Relaxed structures from a DFT study of RhHCl2 adsorbed on Rh(111)

They can include metastable forms and reference structures, such as a clean host or a free molecule. Learned potentials proposed many of the starting structures, and made any amorphous part.

A slab (Cl2HRh65), relaxed in rev-vdW-DF2 with the first 32 atoms held:
68
Lattice="10.7803 0 0 -5.3901 9.336 0 0 0 25" pbc="T T F"
Rh 0 1.556 6
Rh 2.695 1.556 6
Rh 5.39 1.556 6
Rh 8.085 1.556 6
Rh -1.347 3.89 6
Rh 1.347 3.89 6
Rh 4.043 3.89 6
Rh 6.738 3.89 6
Rh -2.695 6.224 6
Rh 0 6.224 6
Rh 2.695 6.224 6
Rh 5.39 6.224 6
Rh -4.043 8.558 6
Rh -1.348 8.558 6
Rh 1.348 8.558 6
Rh 4.043 8.558 6
Rh 1.347 0.778 8.2
Rh 4.043 0.778 8.2
Rh 6.738 0.778 8.2
Rh 9.433 0.778 8.2
Rh 0 3.112 8.2
Rh 2.695 3.112 8.2
Rh 5.39 3.112 8.2
Rh 8.085 3.112 8.2
Rh -1.347 5.446 8.2
Rh 1.347 5.446 8.2
Rh 4.043 5.446 8.2
Rh 6.738 5.446 8.2
Rh -2.695 7.78 8.2
Rh 0 7.78 8.2
Rh 2.695 7.78 8.2
Rh 5.39 7.78 8.2
Rh 5.38 0 10.359
Rh 1.343 2.333 10.36
Rh 4.037 2.336 10.36
Rh 6.734 2.344 10.376
Rh 9.427 2.339 10.364
Rh -0.01 4.669 10.361
Rh 2.696 4.667 10.361
Rh 5.395 4.67 10.385
Rh 8.068 4.667 10.386
Rh -1.369 6.992 10.38
Rh 1.341 7 10.362
Rh 4.055 6.997 10.375
Rh 6.727 7.01 10.368
Rh -5.386 9.334 10.378
Rh -2.709 9.329 10.383
Rh 2.698 9.333 10.36
Rh 5.377 1.534 12.521
Rh 8.087 1.535 12.524
Rh -0.012 1.58 12.527
Rh 2.696 1.573 12.526
Rh -1.328 3.882 12.527
Rh 1.342 3.896 12.527
Rh 4.008 3.888 12.529
Rh 0.012 6.228 12.53
Rh 2.684 6.226 12.528
Rh -1.329 8.566 12.526
Rh 1.341 8.555 12.525
Rh 4.011 8.566 12.528
Rh 6.735 3.85 12.593
Rh -2.666 6.231 12.575
Rh 5.357 6.232 12.555
Rh -4.045 8.598 12.593
H -2.592 6.125 14.339
Rh 6.577 6.1 14.788
Cl -4.279 8.401 14.945
Cl 6.521 3.796 14.963

A slab (Cl2HRh65), relaxed in rev-vdW-DF2 with the first 32 atoms held:
68
Lattice="10.7803 0 0 -5.3901 9.336 0 0 0 25" pbc="T T F"
Rh 0 1.556 6
Rh 2.695 1.556 6
Rh 5.39 1.556 6
Rh 8.085 1.556 6
Rh -1.347 3.89 6
Rh 1.347 3.89 6
Rh 4.043 3.89 6
Rh 6.738 3.89 6
Rh -2.695 6.224 6
Rh 0 6.224 6
Rh 2.695 6.224 6
Rh 5.39 6.224 6
Rh -4.043 8.558 6
Rh -1.348 8.558 6
Rh 1.348 8.558 6
Rh 4.043 8.558 6
Rh 1.347 0.778 8.2
Rh 4.043 0.778 8.2
Rh 6.738 0.778 8.2
Rh 9.433 0.778 8.2
Rh 0 3.112 8.2
Rh 2.695 3.112 8.2
Rh 5.39 3.112 8.2
Rh 8.085 3.112 8.2
Rh -1.347 5.446 8.2
Rh 1.347 5.446 8.2
Rh 4.043 5.446 8.2
Rh 6.738 5.446 8.2
Rh -2.695 7.78 8.2
Rh 0 7.78 8.2
Rh 2.695 7.78 8.2
Rh 5.39 7.78 8.2
Rh 10.776 0.002 10.369
Rh -1.35 2.345 10.367
Rh 1.342 2.345 10.366
Rh 4.034 2.345 10.358
Rh 6.737 2.345 10.359
Rh -2.697 4.692 10.393
Rh -0.004 4.678 10.364
Rh 2.689 4.693 10.395
Rh 5.387 4.678 10.362
Rh -1.358 7.002 10.381
Rh 1.348 7.002 10.383
Rh 4.036 7.004 10.361
Rh 6.735 7.004 10.36
Rh -2.708 9.335 10.371
Rh -0.002 9.333 10.361
Rh 2.701 9.335 10.367
Rh 2.698 1.577 12.522
Rh 5.383 1.565 12.523
Rh 8.069 1.578 12.525
Rh -1.346 3.889 12.532
Rh 1.338 3.892 12.532
Rh 4.046 3.877 12.525
Rh 6.727 3.879 12.524
Rh -0.009 6.231 12.53
Rh 5.384 6.186 12.504
Rh -1.344 8.589 12.523
Rh 1.328 8.589 12.524
Rh -0.009 1.595 12.56
Rh -2.69 6.231 12.618
Rh 2.675 6.232 12.615
Rh -4.047 8.595 12.561
Rh 4.03 8.595 12.554
H 5.382 9.076 13.84
Rh 5.361 7.468 14.648
Cl 3.129 6.841 14.889
Cl -3.182 6.87 14.876

A slab (Cl2HRh65), relaxed in rev-vdW-DF2 with the first 32 atoms held:
68
Lattice="10.7803 0 0 -5.3901 9.336 0 0 0 25" pbc="T T F"
Rh 0 1.556 6
Rh 2.695 1.556 6
Rh 5.39 1.556 6
Rh 8.085 1.556 6
Rh -1.347 3.89 6
Rh 1.347 3.89 6
Rh 4.043 3.89 6
Rh 6.738 3.89 6
Rh -2.695 6.224 6
Rh 0 6.224 6
Rh 2.695 6.224 6
Rh 5.39 6.224 6
Rh -4.043 8.558 6
Rh -1.348 8.558 6
Rh 1.348 8.558 6
Rh 4.043 8.558 6
Rh 1.347 0.778 8.2
Rh 4.043 0.778 8.2
Rh 6.738 0.778 8.2
Rh 9.433 0.778 8.2
Rh 0 3.112 8.2
Rh 2.695 3.112 8.2
Rh 5.39 3.112 8.2
Rh 8.085 3.112 8.2
Rh -1.347 5.446 8.2
Rh 1.347 5.446 8.2
Rh 4.043 5.446 8.2
Rh 6.738 5.446 8.2
Rh -2.695 7.78 8.2
Rh 0 7.78 8.2
Rh 2.695 7.78 8.2
Rh 5.39 7.78 8.2
Rh 2.691 0.003 10.369
Rh 5.386 0.001 10.36
Rh 1.352 2.33 10.368
Rh 4.037 2.339 10.361
Rh 6.727 2.332 10.362
Rh 9.423 2.329 10.359
Rh 0.001 4.672 10.361
Rh 2.695 4.668 10.383
Rh 5.365 4.661 10.396
Rh 8.071 4.67 10.358
Rh -1.353 7.013 10.37
Rh 1.342 7.011 10.382
Rh 4.032 7 10.364
Rh 6.725 7.002 10.367
Rh 2.673 9.326 10.393
Rh 5.38 9.333 10.367
Rh -0.027 1.56 12.525
Rh 5.42 1.581 12.505
Rh 8.089 1.571 12.524
Rh -1.359 3.892 12.524
Rh 1.311 3.891 12.525
Rh 6.75 3.894 12.525
Rh -2.711 6.212 12.522
Rh -0.024 6.206 12.523
Rh 2.684 6.229 12.53
Rh 5.384 6.232 12.533
Rh 4.044 8.558 12.533
Rh 2.658 1.55 12.553
Rh 4.026 3.903 12.615
Rh -4.081 8.547 12.562
Rh -1.382 8.545 12.562
Rh 1.344 8.552 12.618
H 2.911 0.135 13.836
Rh 4.296 0.959 14.648
Cl 3.714 3.202 14.889
Cl 0.548 8.662 14.877

A slab (Cl2HRh65), relaxed in rev-vdW-DF2 with the first 32 atoms held:
68
Lattice="10.7803 0 0 -5.3901 9.336 0 0 0 25" pbc="T T F"
Rh 0 1.556 6
Rh 2.695 1.556 6
Rh 5.39 1.556 6
Rh 8.085 1.556 6
Rh -1.347 3.89 6
Rh 1.347 3.89 6
Rh 4.043 3.89 6
Rh 6.738 3.89 6
Rh -2.695 6.224 6
Rh 0 6.224 6
Rh 2.695 6.224 6
Rh 5.39 6.224 6
Rh -4.043 8.558 6
Rh -1.348 8.558 6
Rh 1.348 8.558 6
Rh 4.043 8.558 6
Rh 1.347 0.778 8.2
Rh 4.043 0.778 8.2
Rh 6.738 0.778 8.2
Rh 9.433 0.778 8.2
Rh 0 3.112 8.2
Rh 2.695 3.112 8.2
Rh 5.39 3.112 8.2
Rh 8.085 3.112 8.2
Rh -1.347 5.446 8.2
Rh 1.347 5.446 8.2
Rh 4.043 5.446 8.2
Rh 6.738 5.446 8.2
Rh -2.695 7.78 8.2
Rh 0 7.78 8.2
Rh 2.695 7.78 8.2
Rh 5.39 7.78 8.2
Rh 2.69 0.005 10.361
Rh -1.346 2.338 10.361
Rh 1.347 2.334 10.383
Rh 4.018 2.327 10.395
Rh 6.723 2.336 10.358
Rh -2.7 4.679 10.37
Rh -0.006 4.677 10.382
Rh 2.685 4.666 10.364
Rh 5.378 4.668 10.367
Rh -1.351 7.003 10.36
Rh 1.325 6.992 10.392
Rh 4.032 6.998 10.367
Rh 6.734 7.005 10.37
Rh -5.386 9.331 10.368
Rh -0.01 9.334 10.362
Rh 2.686 9.331 10.359
Rh -0.037 1.557 12.525
Rh 5.403 1.56 12.525
Rh 8.074 1.558 12.524
Rh -1.372 3.871 12.523
Rh 1.336 3.895 12.53
Rh 4.036 3.897 12.533
Rh 6.722 3.878 12.522
Rh 2.696 6.223 12.532
Rh -1.317 8.583 12.504
Rh 1.352 8.573 12.524
Rh 4.016 8.562 12.525
Rh 2.678 1.569 12.615
Rh -2.73 6.211 12.564
Rh -0.004 6.217 12.618
Rh 5.35 6.213 12.56
Rh -4.081 8.552 12.554
H -3.818 7.137 13.835
Rh -2.436 7.967 14.649
Cl 2.375 0.873 14.892
Cl -0.8 6.327 14.876

A slab (Cl2HRh65), relaxed in rev-vdW-DF2 with the first 32 atoms held:
68
Lattice="10.7803 0 0 -5.3901 9.336 0 0 0 25" pbc="T T F"
Rh 0 1.556 6
Rh 2.695 1.556 6
Rh 5.39 1.556 6
Rh 8.085 1.556 6
Rh -1.347 3.89 6
Rh 1.347 3.89 6
Rh 4.043 3.89 6
Rh 6.738 3.89 6
Rh -2.695 6.224 6
Rh 0 6.224 6
Rh 2.695 6.224 6
Rh 5.39 6.224 6
Rh -4.043 8.558 6
Rh -1.348 8.558 6
Rh 1.348 8.558 6
Rh 4.043 8.558 6
Rh 1.347 0.778 8.2
Rh 4.043 0.778 8.2
Rh 6.738 0.778 8.2
Rh 9.433 0.778 8.2
Rh 0 3.112 8.2
Rh 2.695 3.112 8.2
Rh 5.39 3.112 8.2
Rh 8.085 3.112 8.2
Rh -1.347 5.446 8.2
Rh 1.347 5.446 8.2
Rh 4.043 5.446 8.2
Rh 6.738 5.446 8.2
Rh -2.695 7.78 8.2
Rh 0 7.78 8.2
Rh 2.695 7.78 8.2
Rh 5.39 7.78 8.2
Rh -0.001 0.006 10.364
Rh 2.691 0.003 10.368
Rh 5.383 0 10.361
Rh 8.079 0.004 10.361
Rh -1.343 2.343 10.37
Rh 1.344 2.348 10.375
Rh 4.037 2.337 10.363
Rh 6.735 2.34 10.361
Rh -2.691 4.676 10.387
Rh -0.005 4.671 10.353
Rh 2.681 4.665 10.375
Rh 5.386 4.67 10.368
Rh -4.029 6.994 10.389
Rh -1.352 6.994 10.387
Rh 1.342 6.994 10.37
Rh 4.037 6.999 10.364
Rh -0.006 1.542 12.532
Rh 2.689 1.557 12.532
Rh 5.384 1.56 12.528
Rh 8.076 1.554 12.529
Rh 4.039 3.895 12.532
Rh 6.709 3.88 12.529
Rh 2.704 6.236 12.532
Rh 5.364 6.231 12.53
Rh -4.062 8.576 12.53
Rh -1.353 8.588 12.528
Rh 1.345 8.567 12.529
Rh 4.033 8.564 12.527
Rh -1.407 3.848 12.551
Rh 1.368 3.878 12.597
Rh -2.72 6.238 12.615
Rh 0.006 6.296 12.551
H 1.221 3.97 14.358
Rh -0.25 4.814 14.514
Cl -2.334 6.013 14.911
Cl 0.112 4.607 16.726
